Relaxed structures: P-3m1 MgI2(0001) on R-3m RbSmSe2(0001)

2 cells of MgI2(0001) on 2 of RbSmSe2(0001), with [11-20] along [11-20]; the film is strained by +3.2% and +3.2% in the plane and −1.8% along its normal. The learned potential PET-MAD placed the film on the substrate, for up to three pairs of terminations. DFT then relaxed up to 6 Å on each side of the interface, with the rest of the substrate held and the rest of the film rigid, and the same atoms of each slab alone.

The interface (12 I, 6 Mg, 6 Rb, 12 Se and 6 Sm atoms), relaxed in r2SCAN+rVV10:
42
Lattice="-2.1445 3.7144 0 -6.4335 -3.7144 0 0 0 56" pbc="T T F"
Rb -4.311 -0.018 6.736
Se -6.437 -1.242 8.834
Se -4.288 2.476 8.817
Sm -2.125 1.246 10.331
Sm -6.456 1.224 10.36
Se -4.289 0 11.881
Se 0 0 11.881
Rb -6.434 -1.238 14.243
Rb -2.145 -1.238 14.243
Se -4.289 -2.476 16.606
Se -2.144 1.238 16.606
Sm -4.289 0 18.198
Sm 0 0 18.198
Se -6.434 -1.238 19.79
Se -2.145 -1.238 19.79
Rb -4.289 -2.476 22.152
Rb -2.144 1.238 22.152
Se -8.567 0.004 24.492
Se -4.296 -0.006 24.502
Sm -6.453 -1.252 26.09
Sm -4.265 2.487 26.071
Se -6.441 1.23 27.664
Se -2.131 1.243 27.663
Rb -4.276 0.001 29.662
I -6.392 1.233 32.62
I -2.076 1.245 32.598
Mg -4.22 2.483 34.223
Mg -6.39 -1.244 34.26
I -4.231 0.001 35.85
I -8.523 -0.001 35.869
I -6.376 1.23 39.361
I -2.087 1.23 39.361
Mg -6.379 -1.246 40.983
Mg -4.234 2.468 40.983
I -8.523 -0.008 42.604
I -4.234 -0.008 42.604
I -6.367 1.232 46.119
I -2.079 1.232 46.119
Mg -6.37 -1.243 47.736
Mg -4.225 2.472 47.736
I -8.516 -0.006 49.346
I -4.227 -0.006 49.346

The strained slab of P-3m1 MgI2(0001) alone (12 I and 6 Mg atoms), relaxed in r2SCAN+rVV10:
18
Lattice="-2.1445 3.7144 0 -6.4335 -3.7144 0 0 0 30.24" pbc="T T F"
I -6.367 1.218 6.758
I -2.078 1.219 6.758
Mg -6.367 -1.255 8.369
Mg -4.223 2.46 8.37
I -8.511 -0.021 9.986
I -4.224 -0.021 9.987
I -6.364 1.22 13.497
I -2.075 1.22 13.497
Mg -6.367 -1.256 15.119
Mg -4.222 2.458 15.119
I -8.511 -0.018 16.739
I -4.222 -0.018 16.739
I -6.356 1.222 20.254
I -2.067 1.222 20.254
Mg -6.358 -1.253 21.872
Mg -4.213 2.462 21.872
I -8.504 -0.016 23.482
I -4.215 -0.016 23.482
